Relaxed structures: Pnna BiNbO4(110) on Fd-3m C(111)

1 cell of BiNbO4(110) on 12 of C(111), with [001] along [10-1]; the film is strained by +1.1% and +0.7% in the plane and −0.4% along its normal. The learned potential PET-MAD placed the film on the substrate, for up to three pairs of terminations. DFT then relaxed up to 6 Å on each side of the interface, with the rest of the substrate held and the rest of the film rigid, and the same atoms of each slab alone.

The interface (16 Bi, 168 C, 12 H, 16 Nb and 64 O atoms), relaxed in r2SCAN+rVV10:
276
Lattice="-5.0329 0 0 0 -13.0759 0 0 0 50.4" pbc="T T F"
H -3.773 -12.35 7.079
H -1.257 -12.35 7.079
H -5.031 -10.171 7.079
H -2.515 -10.171 7.079
H -3.773 -7.991 7.079
H -1.257 -7.991 7.079
H -5.031 -5.812 7.079
H -2.515 -5.812 7.079
H -3.773 -3.632 7.079
H -1.257 -3.632 7.079
H -5.031 -1.453 7.079
H -2.515 -1.453 7.079
C -3.774 -12.35 8.179
C -1.258 -12.35 8.179
C -2.516 -10.171 8.179
C 0 -10.171 8.179
C -3.774 -7.991 8.179
C -1.258 -7.991 8.179
C -2.516 -5.812 8.179
C 0 -5.812 8.179
C -3.774 -3.633 8.179
C -1.258 -3.633 8.179
C -2.516 -1.453 8.179
C 0 -1.453 8.179
C -5.032 -11.624 8.663
C -2.516 -11.624 8.663
C -3.774 -9.444 8.663
C -1.258 -9.444 8.663
C -5.032 -7.265 8.663
C -2.516 -7.265 8.663
C -3.774 -5.086 8.663
C -1.258 -5.086 8.663
C -5.032 -2.906 8.663
C -2.516 -2.906 8.663
C -3.774 -0.727 8.663
C -1.258 -0.727 8.663
C -2.516 -11.623 10.205
C 0 -11.623 10.205
C -3.775 -9.444 10.205
C -1.258 -9.444 10.205
C -2.516 -7.265 10.205
C 0 -7.265 10.205
C -3.775 -5.085 10.205
C -1.258 -5.085 10.205
C -2.516 -2.906 10.205
C 0 -2.906 10.205
C -3.775 -0.727 10.205
C -1.258 -0.727 10.205
C -3.774 -10.897 10.718
C -1.258 -10.897 10.718
C -2.516 -8.718 10.718
C 0 -8.718 10.718
C -3.774 -6.538 10.718
C -1.258 -6.538 10.718
C -2.516 -4.359 10.718
C 0 -4.359 10.718
C -3.774 -2.18 10.718
C -1.258 -2.18 10.718
C -2.516 0 10.718
C 0 0 10.718
C -3.775 -10.897 12.255
C -1.258 -10.897 12.255
C -2.517 -8.717 12.255
C 0 -8.717 12.255
C -3.775 -6.538 12.255
C -1.258 -6.538 12.255
C -2.517 -4.359 12.255
C 0 -4.359 12.255
C -3.775 -2.179 12.255
C -1.258 -2.179 12.255
C -2.517 0 12.255
C 0 0 12.255
C -3.775 -12.349 12.769
C -1.258 -12.349 12.769
C -2.517 -10.17 12.769
C 0 -10.17 12.769
C -3.775 -7.991 12.769
C -1.258 -7.991 12.769
C -2.517 -5.812 12.769
C 0 -5.812 12.769
C -3.775 -3.632 12.769
C -1.258 -3.632 12.769
C -2.517 -1.453 12.769
C 0 -1.453 12.769
C -3.775 -12.349 14.31
C -1.258 -12.349 14.31
C -2.517 -10.17 14.31
C 0 -10.17 14.31
C -3.775 -7.991 14.31
C -1.258 -7.991 14.31
C -2.517 -5.812 14.31
C 0 -5.812 14.31
C -3.775 -3.632 14.31
C -1.258 -3.632 14.31
C -2.517 -1.453 14.31
C 0 -1.453 14.31
C -2.517 -11.623 14.824
C 0 -11.623 14.824
C -3.775 -9.444 14.824
C -1.258 -9.444 14.824
C -2.517 -7.264 14.824
C 0 -7.264 14.824
C -3.775 -5.085 14.824
C -1.258 -5.085 14.824
C -2.517 -2.906 14.824
C 0 -2.906 14.824
C -3.775 -0.726 14.824
C -1.258 -0.726 14.824
C -2.517 -11.623 16.365
C 0 -11.623 16.365
C -3.775 -9.444 16.365
C -1.258 -9.444 16.365
C -2.517 -7.264 16.365
C 0 -7.264 16.365
C -3.775 -5.085 16.365
C -1.258 -5.085 16.365
C -2.517 -2.906 16.365
C 0 -2.906 16.365
C -3.775 -0.726 16.365
C -1.258 -0.726 16.365
C -3.775 -10.897 16.878
C -1.258 -10.897 16.878
C -2.517 -8.717 16.878
C 0 -8.717 16.878
C -3.775 -6.538 16.878
C -1.258 -6.538 16.878
C -2.517 -4.359 16.878
C 0 -4.359 16.878
C -3.775 -2.179 16.878
C -1.258 -2.179 16.878
C -2.517 0 16.878
C 0 0 16.878
C -5.031 -13.075 18.445
C -2.518 -13.074 18.432
C -3.779 -10.896 18.436
C -1.261 -10.903 18.437
C -2.525 -8.715 18.417
C -0.007 -8.718 18.428
C -3.778 -6.533 18.421
C -1.267 -6.533 18.417
C -2.52 -4.359 18.423
C -0.007 -4.356 18.411
C -3.771 -2.174 18.425
C -1.256 -2.18 18.436
C -1.263 -12.353 18.946
C -3.774 -12.339 18.927
C -2.52 -10.172 18.934
C -0.003 -10.181 18.9
C -3.791 -7.985 18.932
C -1.264 -7.985 18.919
C -0.006 -5.808 18.923
C -3.779 -3.633 18.896
C -1.264 -3.634 18.928
C -5.024 -1.457 18.924
C -2.505 -1.443 18.934
C -2.522 -5.808 18.956
C -1.276 -7.984 20.443
C -3.795 -3.611 20.424
C -1.252 -12.328 20.537
C -2.516 -10.15 20.468
C -3.784 -7.985 20.483
C -0.018 -5.794 20.452
C -2.53 -1.434 20.497
C -3.773 -12.331 20.592
C -2.521 -5.81 20.556
C -1.277 -3.62 20.558
C -5.021 -1.44 20.61
C -5.029 -10.145 20.717
C -5.025 -11.586 20.828
C -0.018 -2.895 20.836
C -3.772 -0.707 20.915
C -3.753 -9.411 20.997
C -1.278 -9.408 20.964
C -2.532 -7.291 20.986
C -0.028 -7.245 20.969
C -3.807 -5.053 20.983
C -1.249 -5.086 21.03
C -2.552 -2.883 20.958
C -2.487 -11.575 21.081
C -1.265 -0.712 21.085
O -0.152 -7.184 22.364
O -3.933 -4.908 22.377
O -2.399 -11.483 22.469
O -1.274 -0.775 22.485
Bi -2.423 -8.839 22.898
Bi -3.38 -2.747 23.06
Nb -0.87 -5.542 23.247
O -1.648 -3.802 23.722
Nb -1.217 -12.531 24.059
O -2.216 -6.524 24.123
O -0.337 -10.889 24.345
O -4.703 -5.199 24.69
O -4.449 -8.087 24.915
O -0.074 -0.542 24.954
O -2.611 -12.41 25.301
Nb -3.592 -6.577 25.526
O -2.769 -2.025 25.631
Bi -3.938 -10.172 25.754
Bi -1.218 -3.4 26.06
O -2.665 -4.964 26.443
O -2.312 -7.747 26.534
Nb -3.561 -0.647 26.739
O -4.458 -11.954 27.137
O -4.749 -6.531 27.173
O -0.251 -9.449 27.337
O -4.858 -1.72 27.533
Nb -1.039 -7.711 27.865
O -1.888 -3.281 28.217
O -2.307 -0.531 28.152
Bi -0.89 -11.289 28.562
Bi -3.405 -4.752 28.565
O -1.881 -6.221 28.909
O -2.308 -8.972 28.972
Nb -1.043 -1.858 29.332
O -4.854 -7.792 29.582
O -0.219 -0.09 29.751
O -4.394 -10.667 29.92
O -4.79 -2.969 30.084
Nb -3.565 -8.899 30.335
O -2.305 -1.792 30.692
O -2.725 -4.535 30.762
Bi -3.72 -12.543 31.105
Bi -1.206 -6.006 31.106
O -2.731 -7.47 31.448
O -2.303 -10.217 31.517
Nb -3.565 -3.109 31.877
O -4.792 -9.041 32.124
O -4.395 -1.342 32.289
O -0.215 -11.918 32.464
O -4.853 -4.217 32.633
Nb -1.044 -10.151 32.88
O -2.307 -3.035 33.239
O -1.888 -5.785 33.303
Bi -0.89 -0.717 33.648
Bi -3.405 -7.256 33.652
O -1.881 -8.725 33.996
O -2.308 -11.476 34.058
Nb -1.043 -4.362 34.418
O -4.854 -10.296 34.668
O -0.219 -2.593 34.837
O -4.394 -0.095 35.006
O -4.79 -5.473 35.17
Nb -3.565 -11.403 35.421
O -2.725 -7.039 35.849
O -2.305 -4.295 35.778
Bi -1.206 -8.509 36.192
Bi -3.72 -1.971 36.192
O -2.731 -9.974 36.535
O -2.303 -12.721 36.603
Nb -3.565 -5.613 36.963
O -4.789 -11.602 37.241
O -4.351 -3.841 37.358
O -0.246 -1.356 37.515
O -4.886 -6.749 37.643
Nb -1.037 -12.672 37.992
O -1.869 -8.271 38.398
O -2.415 -5.624 38.408
Bi -1.024 -3.197 38.565
Bi -3.433 -9.679 38.817
O -1.919 -11.224 39.104
O -2.462 -1.058 39.058
Nb -0.996 -6.791 39.432
O -0.227 -5.07 39.702
O -0.101 -12.905 39.881
O -4.821 -2.579 40.104
O -4.742 -7.955 40.244
Nb -3.588 -0.892 40.513
O -2.78 -9.485 40.906
Bi -3.514 -4.24 40.896
O -1.975 -6.802 41.019
Bi -1.427 -11.125 41.214
O -2.915 -12.507 41.534
Nb -3.59 -7.596 41.823
O -3.077 -2.213 41.751
O -4.184 -5.809 42.191
O -3.74 -8.425 43.319

The slab of Fd-3m C(111) alone (168 C and 12 H atoms), relaxed in r2SCAN+rVV10:
180
Lattice="-5.0329 0 0 0 -13.0759 0 0 0 28" pbc="T T F"
H -3.773 -12.35 7.016
H -1.257 -12.35 7.016
H -5.031 -10.171 7.016
H -2.515 -10.171 7.016
H -3.773 -7.991 7.016
H -1.257 -7.991 7.016
H -5.031 -5.812 7.016
H -2.515 -5.812 7.016
H -3.773 -3.632 7.016
H -1.257 -3.632 7.016
H -5.031 -1.453 7.016
H -2.515 -1.453 7.016
C -3.774 -12.35 8.116
C -1.258 -12.35 8.116
C -2.516 -10.171 8.116
C 0 -10.171 8.116
C -3.774 -7.991 8.116
C -1.258 -7.991 8.116
C -2.516 -5.812 8.116
C 0 -5.812 8.116
C -3.774 -3.633 8.116
C -1.258 -3.633 8.116
C -2.516 -1.453 8.116
C 0 -1.453 8.116
C -5.032 -11.624 8.6
C -2.516 -11.624 8.6
C -3.774 -9.444 8.6
C -1.258 -9.444 8.6
C -5.032 -7.265 8.6
C -2.516 -7.265 8.6
C -3.774 -5.086 8.6
C -1.258 -5.086 8.6
C -5.032 -2.906 8.6
C -2.516 -2.906 8.6
C -3.774 -0.727 8.6
C -1.258 -0.727 8.6
C -2.516 -11.623 10.142
C 0 -11.623 10.142
C -3.775 -9.444 10.142
C -1.258 -9.444 10.142
C -2.516 -7.265 10.142
C 0 -7.265 10.142
C -3.775 -5.085 10.142
C -1.258 -5.085 10.142
C -2.516 -2.906 10.142
C 0 -2.906 10.142
C -3.775 -0.727 10.142
C -1.258 -0.727 10.142
C -3.774 -10.897 10.654
C -1.258 -10.897 10.654
C -2.516 -8.718 10.654
C 0 -8.718 10.654
C -3.774 -6.538 10.654
C -1.258 -6.538 10.654
C -2.516 -4.359 10.654
C 0 -4.359 10.654
C -3.774 -2.18 10.654
C -1.258 -2.18 10.654
C -2.516 0 10.654
C 0 0 10.654
C -3.775 -10.897 12.192
C -1.258 -10.897 12.192
C -2.517 -8.717 12.192
C 0 -8.717 12.192
C -3.775 -6.538 12.192
C -1.258 -6.538 12.192
C -2.517 -4.359 12.192
C 0 -4.359 12.192
C -3.775 -2.179 12.192
C -1.258 -2.179 12.192
C -2.517 0 12.192
C 0 0 12.192
C -3.775 -12.349 12.706
C -1.258 -12.349 12.706
C -2.517 -10.17 12.706
C 0 -10.17 12.706
C -3.775 -7.991 12.706
C -1.258 -7.991 12.706
C -2.517 -5.812 12.706
C 0 -5.812 12.706
C -3.775 -3.632 12.706
C -1.258 -3.632 12.706
C -2.517 -1.453 12.706
C 0 -1.453 12.706
C -3.775 -12.349 14.247
C -1.258 -12.349 14.247
C -2.517 -10.17 14.247
C 0 -10.17 14.247
C -3.775 -7.991 14.247
C -1.258 -7.991 14.247
C -2.517 -5.812 14.247
C 0 -5.812 14.247
C -3.775 -3.632 14.247
C -1.258 -3.632 14.247
C -2.517 -1.453 14.247
C 0 -1.453 14.247
C -2.517 -11.623 14.76
C 0 -11.623 14.76
C -3.775 -9.444 14.76
C -1.258 -9.444 14.76
C -2.517 -7.264 14.76
C 0 -7.264 14.76
C -3.775 -5.085 14.76
C -1.258 -5.085 14.76
C -2.517 -2.906 14.76
C 0 -2.906 14.76
C -3.775 -0.726 14.76
C -1.258 -0.726 14.76
C -2.517 -11.623 16.301
C 0 -11.623 16.301
C -3.775 -9.444 16.301
C -1.258 -9.444 16.301
C -2.517 -7.264 16.301
C 0 -7.264 16.301
C -3.775 -5.085 16.301
C -1.258 -5.085 16.301
C -2.517 -2.906 16.301
C 0 -2.906 16.301
C -3.775 -0.726 16.301
C -1.258 -0.726 16.301
C -3.775 -10.897 16.815
C -1.258 -10.897 16.815
C -2.517 -8.717 16.815
C 0 -8.717 16.815
C -3.775 -6.538 16.815
C -1.258 -6.538 16.815
C -2.517 -4.359 16.815
C 0 -4.359 16.815
C -3.775 -2.179 16.815
C -1.258 -2.179 16.815
C -2.517 0 16.815
C 0 0 16.815
C -3.776 -10.897 18.374
C -1.26 -10.893 18.37
C -5.032 -8.713 18.37
C -2.518 -8.717 18.372
C -3.776 -6.536 18.374
C -1.256 -6.538 18.372
C -2.517 -4.362 18.372
C -0.002 -4.357 18.372
C -3.774 -2.183 18.372
C -1.26 -2.178 18.371
C -2.516 -0.001 18.374
C -0.003 0 18.371
C -3.777 -12.351 18.852
C -1.259 -12.345 18.851
C -2.517 -10.169 18.853
C -0.001 -10.167 18.851
C -3.775 -7.989 18.856
C -1.259 -7.991 18.853
C -2.515 -5.814 18.856
C 0 -5.809 18.857
C -3.773 -3.635 18.857
C -1.261 -3.631 18.854
C -2.518 -1.454 18.855
C 0 -1.453 18.853
C -3.782 -12.344 20.545
C -1.265 -12.345 20.543
C -2.523 -10.166 20.543
C -0.007 -10.166 20.542
C -3.783 -7.986 20.545
C -1.265 -7.987 20.544
C -2.523 -5.807 20.547
C -0.006 -5.805 20.545
C -3.784 -3.627 20.545
C -1.266 -3.63 20.545
C -2.525 -1.45 20.545
C -0.008 -1.447 20.545
C -2.524 -11.618 20.812
C -0.008 -11.618 20.813
C -3.781 -9.438 20.811
C -1.265 -9.438 20.814
C -2.524 -7.26 20.811
C -0.008 -7.257 20.813
C -3.782 -5.079 20.813
C -1.264 -5.082 20.814
C -2.524 -2.901 20.812
C -0.009 -2.901 20.812
C -3.781 -0.72 20.813
C -1.268 -0.721 20.814

The strained slab of Pnna BiNbO4(110) alone (16 Bi, 16 Nb and 64 O atoms), relaxed in r2SCAN+rVV10:
96
Lattice="-5.0329 0 0 0 -13.0759 0 0 0 34.56" pbc="T T F"
O -0.636 -5.967 6.413
O -4.228 -3.377 6.95
Nb -0.363 -4.662 7.554
O -1.536 -13.046 7.724
Bi -0.851 -8.457 7.949
Bi -3.087 -1.797 8.095
O -1.75 -3.55 8.364
O -2.045 -6.848 8.725
O -4.417 -11.073 8.811
O -1.764 -10.059 8.946
O -4.576 -5.355 9.114
Nb -0.809 -12.257 9.166
O -4.373 -8.203 9.393
O -4.69 -0.694 9.602
Nb -3.358 -6.58 10.041
O -2.616 -1.997 10.282
Bi -3.354 -10.128 10.397
O -2.202 -12.257 10.486
Bi -1.142 -3.468 10.727
O -2.645 -5.005 10.997
O -2.321 -7.799 11.189
Nb -3.56 -0.632 11.471
O -4.55 -12.079 11.711
O -4.722 -6.635 11.655
O -0.27 -9.497 12.042
O -4.802 -1.84 12.195
Nb -0.924 -7.8 12.486
O -2.275 -0.596 12.812
O -1.856 -3.346 12.877
Bi -0.859 -11.354 13.222
Bi -3.374 -4.817 13.225
O -2.277 -9.037 13.632
O -1.85 -6.286 13.569
Nb -1.012 -1.923 13.992
O -4.823 -7.857 14.242
O -0.188 -0.155 14.411
O -4.363 -10.732 14.58
O -4.759 -3.034 14.743
Nb -3.534 -8.964 14.995
O -2.694 -4.6 15.422
O -2.274 -1.857 15.352
Bi -3.689 -12.608 15.765
Bi -1.174 -6.071 15.766
O -2.7 -7.536 16.108
O -2.272 -10.282 16.177
Nb -3.534 -3.174 16.537
O -4.761 -9.107 16.784
O -4.364 -1.408 16.949
O -0.184 -11.983 17.123
O -4.821 -4.282 17.292
Nb -1.013 -10.216 17.539
O -2.275 -3.1 17.898
O -1.856 -5.85 17.963
Bi -3.374 -7.321 18.311
Bi -0.859 -0.782 18.308
O -2.277 -11.541 18.718
O -1.85 -8.79 18.655
Nb -1.012 -4.427 19.078
O -4.823 -10.361 19.328
O -0.188 -2.659 19.497
O -4.363 -0.16 19.666
O -4.759 -5.538 19.83
Nb -3.534 -11.468 20.081
O -2.274 -4.361 20.438
O -2.694 -7.104 20.509
Bi -1.174 -8.575 20.852
Bi -3.689 -2.036 20.851
O -2.7 -10.04 21.194
O -2.272 -12.786 21.263
Nb -3.534 -5.678 21.623
O -4.758 -11.667 21.901
O -4.319 -3.906 22.018
O -0.214 -1.421 22.174
O -4.854 -6.815 22.302
Nb -1.006 -12.738 22.651
O -1.838 -8.336 23.057
O -2.384 -5.689 23.068
Bi -0.993 -3.262 23.225
Bi -3.402 -9.744 23.476
O -2.43 -1.123 23.718
O -1.888 -11.289 23.764
Nb -0.965 -6.856 24.092
O -0.196 -5.135 24.362
O -0.07 -12.971 24.541
O -4.789 -2.644 24.764
O -4.711 -8.02 24.903
Nb -3.557 -0.957 25.173
O -2.749 -9.55 25.566
Bi -3.483 -4.305 25.556
O -1.944 -6.867 25.679
Bi -1.395 -11.19 25.873
O -2.884 -12.572 26.194
O -3.046 -2.278 26.411
Nb -3.558 -7.662 26.483
O -4.152 -5.874 26.85
O -3.709 -8.49 27.979

The strained slab of Pnna BiNbO4(110) alone (16 Bi, 16 Nb and 64 O atoms), relaxed in r2SCAN+rVV10:
96
Lattice="-5.0329 0 0 0 -13.0759 0 0 0 35.84" pbc="T T F"
O -4.848 -11.673 6.948
O -3.207 -9.196 7.641
O -2.365 -12.138 7.917
Bi -0.679 -0.298 7.983
Nb -3.722 -10.942 8.235
O -4.467 -2.53 8.534
Bi -3.959 -7.753 8.944
O -4.762 -12.236 9.468
O -0.039 -9.497 9.459
O -3.051 -4.783 9.927
O -2.673 -10.597 10.066
Nb -3.874 -3.023 10.125
O -2.266 -7.82 10.152
O -2.414 -1.904 10.497
Nb -1.407 -9.568 10.887
O -0.277 -3.756 11.236
O -4.984 -1.253 11.158
Bi -1.68 -5.625 11.294
Bi -3.921 -12.53 11.535
O -0.572 -11.031 11.866
O -0.043 -8.214 11.889
Nb -1.29 -2.176 12.259
O -2.513 -9.261 12.551
O -2.38 -3.869 12.571
O -3.095 -6.425 12.828
O -2.535 -1.009 13.066
Nb -3.893 -8.171 13.304
O -4.692 -12.609 13.73
O -0.079 -2.283 13.665
Bi -1.177 -11.138 14.078
Bi -3.695 -4.601 14.075
O -4.686 -9.669 14.422
O -0.08 -6.918 14.485
Nb -3.848 -0.956 14.845
O -2.626 -8.098 15.095
O -3.024 -2.725 15.264
O -2.166 -5.223 15.433
O -2.562 -12.921 15.597
Nb -1.337 -6.991 15.848
O -0.077 -1.023 16.205
O -0.497 -11.355 16.275
Bi -4.011 -9.885 16.619
Bi -1.492 -3.347 16.618
O -0.503 -8.42 16.961
O -0.075 -5.673 17.03
Nb -1.337 -12.781 17.39
O -2.564 -6.849 17.637
O -2.167 -1.472 17.802
O -3.02 -3.972 17.977
O -2.625 -11.673 18.145
Nb -3.849 -5.739 18.392
O -0.079 -12.855 18.752
O -4.692 -10.106 18.816
Bi -1.177 -8.634 19.165
Bi -3.695 -2.097 19.161
O -4.686 -7.165 19.509
O -0.08 -4.414 19.571
Nb -3.848 -11.528 19.931
O -2.626 -5.594 20.181
O -3.024 -0.221 20.35
O -2.166 -2.719 20.519
O -2.562 -10.417 20.683
Nb -1.337 -4.488 20.934
O -0.077 -11.595 21.291
O -0.497 -8.851 21.362
Bi -4.011 -7.381 21.705
Bi -1.492 -0.843 21.705
O -0.503 -5.916 22.047
O -0.075 -3.17 22.116
Nb -1.337 -10.277 22.476
O -2.606 -4.358 22.723
O -2.128 -12.069 22.922
O -2.693 -9.238 23.219
O -2.786 -1.553 23.291
Nb -3.879 -3.235 23.484
O -0.098 -10.335 23.849
O -4.731 -7.581 23.838
Bi -1.239 -6.086 24.274
Bi -3.611 -12.611 24.381
O -0.03 -1.663 24.413
O -4.951 -4.387 24.662
Nb -3.861 -8.935 24.965
O -2.75 -3.419 25.407
O -2.979 -10.679 25.573
O -2.557 -7.863 25.589
Nb -1.441 -2.02 25.618
O -2.286 -0.338 25.847
O -0.29 -6.353 26.239
O -0.164 -9.03 26.359
Bi -4.188 -4.654 26.927
Bi -1.4 -10.653 27.012
O -0.635 -2.42 27.129
Nb -1.422 -7.371 27.586
O -2.673 -5.956 27.585
O -2.202 -9.121 28.073
O -0.377 -6.945 28.891
